Relaxed structures from a DFT study of an ordered monolayer of the phosphonic acid C11H25O3P (R-PO(OH)2 → RPO3H* + ½ H2, R = undecyl) on bare Cu(100)

They can include metastable forms, forms that only their symmetry keeps from distorting, and reference structures, such as a clean host or a free molecule. Many lattices were held, and may come from another functional. Learned potentials proposed many of the starting structures, and made any amorphous part.

A slab (11 C, 16 Cu, 24 H, 3 O and 1 P atoms), relaxed in rev-vdW-DF2 with the first 8 atoms held:
55
Lattice="2.5175 5.035 0 -5.035 0 0 0 0 42" pbc="T T F"
Cu -3.776 1.259 1
Cu -1.259 1.259 1
Cu -1.259 3.776 1
Cu 1.259 3.776 1
Cu -2.518 0 2.78
Cu 0 0 2.78
Cu -2.518 2.518 2.78
Cu 0 2.518 2.78
Cu -1.252 3.781 4.636
Cu 1.253 3.785 4.63
Cu -3.759 1.247 4.653
Cu -1.284 1.25 4.656
Cu -4.981 0.025 6.403
Cu -0.036 2.502 6.367
Cu -2.565 2.487 6.479
Cu -2.485 0.002 6.556
O -2.637 3.729 8.085
O -2.207 0.116 8.681
P 1.641 4.552 9.147
H -3.939 0.476 9.294
O 0.152 0.687 9.559
H 0.705 2.735 10.32
H -1.759 2.503 10.379
C 1.39 3.548 10.616
C -2.337 2.985 11.188
H 0.859 4.167 11.361
H -1.715 3.818 11.568
H -3.134 1.106 11.9
H -0.603 1.097 12.193
C -2.579 1.973 12.311
C -1.285 1.494 12.969
H -3.242 2.418 13.078
H -0.758 2.363 13.412
H 0.471 4.605 13.616
H -2.058 4.58 13.92
C -1.509 0.437 14.052
C 2.305 4.984 14.701
H -2.182 0.843 14.831
H 0.322 0.816 15.138
H -3.451 3.044 15.342
H -0.946 3.109 15.688
C -2.946 3.926 15.785
C -1.648 3.479 16.459
H 1.392 4.319 16.549
H -1.155 4.361 16.917
H -2.335 1.519 17.077
H 0.166 1.603 17.389
C -1.838 2.401 17.528
C -0.525 1.961 18.174
H -2.527 2.77 18.311
H -0.034 2.842 18.629
H 1.344 5.01 18.803
C -0.706 0.875 19.234
H 0.259 0.572 19.673
H -1.354 1.225 20.054
